Relaxed structures: R-3m PdCoO2(01-12) on R-3m Bi(01-12)

5 cells of PdCoO2(01-12) on 4 of Bi(01-12), with [2-201] along [20-2-1]; the film is strained by +2.8% and −2.4% in the plane and +0.0% along its normal. The learned potential PET-MAD placed the film on the substrate, for up to three pairs of terminations. DFT then relaxed up to 6 Å on each side of the interface, with the rest of the substrate held and the rest of the film rigid, and the same atoms of each slab alone.

The interface (32 Bi, 25 Co, 50 O and 25 Pd atoms), relaxed in r2SCAN+rVV10:
132
Lattice="4.5237 4.7916 0 -9.0474 9.5832 0 0 0 35.84" pbc="T T F"
Bi -0.009 3.027 6.824
Bi -4.533 7.819 6.824
Bi -0.009 7.819 6.824
Bi -4.533 12.61 6.824
Bi -2.271 5.047 6.887
Bi 2.253 5.047 6.887
Bi -6.794 9.839 6.887
Bi -2.271 9.839 6.887
Bi -0.007 2.61 9.901
Bi -2.27 5.342 9.938
Bi 2.254 5.342 9.938
Bi -4.531 7.401 9.901
Bi -0.007 7.401 9.901
Bi -6.793 10.134 9.938
Bi -2.27 10.134 9.938
Bi -4.531 12.193 9.901
Bi -2.397 5.108 13.123
Bi -0.107 3.051 13.195
Bi -2.336 9.756 13.195
Bi -4.544 12.653 13.189
Bi -4.709 7.79 13.266
Bi -0.034 7.776 13.268
Bi -6.854 9.945 13.307
Bi 2.192 5.033 13.351
Bi -1.296 10.924 15.896
Bi -4.005 12.406 16.245
Bi -1.778 4.885 16.28
Bi 0.291 2.558 16.425
Bi 2.446 5.458 16.497
Bi 0.146 7.447 16.655
Bi -5.826 9.874 16.75
Bi -3.088 8.317 16.951
O -2.452 5.005 18.496
O -5.207 5.977 18.49
O 0.259 4.046 18.574
O -3.38 11.67 18.576
O -6.091 12.644 18.564
Co -3.487 6.53 19.023
Co 1.975 4.563 19.072
Co -0.74 5.544 19.089
Co -6.208 7.415 19.121
Pd 1.505 7.968 19.142
Pd -1.189 8.932 19.124
Co -4.404 13.152 19.122
Pd -0.302 2.224 19.178
Pd -3.947 9.86 19.162
Pd -6.68 10.857 19.171
O 3.688 5.138 19.636
O 0.974 6.111 19.647
O -1.757 7.071 19.636
O -7.203 8.97 19.646
O -4.492 8.005 19.661
O 1.784 4.1 20.924
O -0.934 5.061 20.908
O -3.653 5.999 20.913
O -6.37 6.965 20.926
O -4.556 12.722 20.938
Co -1.936 6.577 21.446
Pd 1.245 2.278 21.485
Pd -1.48 3.241 21.474
Co 3.497 4.667 21.456
Co 0.786 5.623 21.454
Co -4.646 7.523 21.461
Co -7.363 8.496 21.461
Pd 0.328 8.987 21.484
Pd -2.385 9.93 21.467
Pd -5.096 10.894 21.479
O 2.502 6.193 22.002
O -0.216 7.147 22
O -2.931 8.098 21.999
O -5.641 9.059 22.002
O -8.351 10.024 22.004
O 3.324 4.184 23.278
O 0.61 5.142 23.276
O -2.104 6.099 23.274
O -4.818 7.056 23.282
O -7.532 8.016 23.281
Pd 0.067 3.315 23.815
Pd -2.647 4.274 23.815
Co 2.33 5.71 23.815
Co -0.384 6.668 23.815
Co -3.098 7.627 23.815
Co -5.812 8.585 23.815
Co -8.526 9.543 23.815
Pd -0.838 10.023 23.815
Pd -3.552 10.982 23.815
Pd -6.266 11.94 23.815
O -0.474 1.484 24.349
O 1.335 7.234 24.349
O -1.379 8.192 24.349
O -4.094 9.15 24.349
O -6.808 10.109 24.349
O 2.16 5.235 25.629
O -0.554 6.194 25.629
O -3.268 7.152 25.629
O -5.982 8.11 25.629
O -4.173 13.86 25.629
Pd 1.618 3.404 26.147
Pd -1.096 4.362 26.147
Pd -3.81 5.32 26.147
Pd -2.001 11.07 26.147
Pd -4.715 12.028 26.147
Co -0.643 1.006 26.175
Co 1.167 6.756 26.175
Co -1.548 7.715 26.175
Co -4.262 8.673 26.175
Co -6.976 9.631 26.175
O 1.076 1.57 26.69
O -1.638 2.529 26.69
O 0.171 8.278 26.69
O -2.543 9.237 26.69
O -5.257 10.195 26.69
O 3.722 5.351 28.022
O 1.008 6.309 28.022
O -1.706 7.268 28.022
O -4.42 8.226 28.022
O -7.135 9.184 28.022
Pd 3.171 3.468 28.447
Pd 0.456 4.426 28.447
Pd -2.258 5.384 28.447
Pd -4.972 6.343 28.447
Pd -3.163 12.092 28.447
Co 0.943 1.202 28.487
Co -1.771 2.16 28.487
Co 0.038 7.91 28.487
Co -2.676 8.869 28.487
Co -5.39 9.827 28.487
O -0.079 2.639 29.038
O -2.793 3.597 29.038
O -0.984 9.347 29.038
O -3.698 10.306 29.038
O -6.412 11.264 29.038

The strained slab of R-3m PdCoO2(01-12) alone (25 Co, 50 O and 25 Pd atoms), relaxed in r2SCAN+rVV10:
100
Lattice="4.5237 4.7916 0 -9.0474 9.5832 0 0 0 24" pbc="T T F"
O 0.198 3.986 6.786
O -2.516 4.945 6.786
O -5.23 5.903 6.787
O -3.421 11.653 6.786
O -6.135 12.612 6.787
Co 1.891 4.475 7.329
Co -0.822 5.433 7.329
Co -3.537 6.392 7.329
Co -6.251 7.35 7.329
Co -4.441 13.1 7.329
Pd -0.344 2.199 7.37
Pd 1.466 7.95 7.37
Pd -1.249 8.908 7.37
Pd -3.963 9.866 7.37
Pd -6.677 10.825 7.37
O 3.633 5.113 7.812
O 0.919 6.072 7.812
O -1.795 7.03 7.812
O -4.51 7.988 7.812
O -7.224 8.947 7.812
O 1.755 4.095 9.127
O -0.96 5.053 9.127
O -3.674 6.012 9.127
O -6.388 6.97 9.127
O -4.579 12.72 9.127
Co 3.474 4.664 9.64
Co 0.76 5.623 9.64
Co -1.954 6.581 9.64
Co -4.668 7.539 9.64
Co -7.383 8.498 9.64
Pd 1.211 2.269 9.665
Pd -1.503 3.227 9.665
Pd 0.307 8.977 9.665
Pd -2.408 9.935 9.665
Pd -5.122 10.894 9.665
O 2.479 6.19 10.184
O -0.235 7.149 10.184
O -2.95 8.107 10.184
O -5.664 9.065 10.184
O -8.378 10.024 10.184
O 3.305 4.189 11.467
O 0.591 5.148 11.467
O -2.123 6.106 11.467
O -4.837 7.064 11.467
O -7.551 8.023 11.467
Pd 0.048 3.32 12.001
Pd -2.667 4.278 12.001
Co 2.311 5.715 12.001
Co -0.403 6.673 12.001
Co -3.117 7.632 12.001
Co -5.832 8.59 12.001
Co -8.546 9.548 12.001
Pd -0.857 10.028 12.001
Pd -3.571 10.987 12.001
Pd -6.286 11.945 12.001
O -0.494 1.489 12.535
O 1.316 7.239 12.535
O -1.399 8.197 12.535
O -4.113 9.155 12.535
O -6.827 10.114 12.535
O 2.141 5.24 13.815
O -0.573 6.199 13.815
O -3.288 7.157 13.815
O -6.002 8.115 13.815
O -4.192 13.865 13.815
Pd 1.599 3.409 14.333
Pd -1.115 4.367 14.333
Pd -3.829 5.325 14.333
Pd -2.02 11.075 14.333
Pd -4.734 12.033 14.333
Co -0.662 1.011 14.361
Co 1.147 6.761 14.361
Co -1.567 7.72 14.361
Co -4.281 8.678 14.361
Co -6.996 9.636 14.361
O 1.057 1.575 14.876
O -1.658 2.534 14.876
O 0.152 8.283 14.876
O -2.562 9.242 14.876
O -5.277 10.2 14.876
O 3.703 5.356 16.208
O 0.989 6.314 16.208
O -1.726 7.272 16.208
O -4.44 8.231 16.208
O -7.154 9.189 16.208
Pd 3.151 3.473 16.633
Pd 0.437 4.431 16.633
Pd -2.277 5.389 16.633
Pd -4.992 6.348 16.633
Pd -3.182 12.097 16.633
Co 0.924 1.207 16.673
Co -1.79 2.165 16.673
Co 0.019 7.915 16.673
Co -2.695 8.873 16.673
Co -5.409 9.832 16.673
O -0.099 2.644 17.224
O -2.813 3.602 17.224
O -1.003 9.352 17.224
O -3.718 10.31 17.224
O -6.432 11.269 17.224
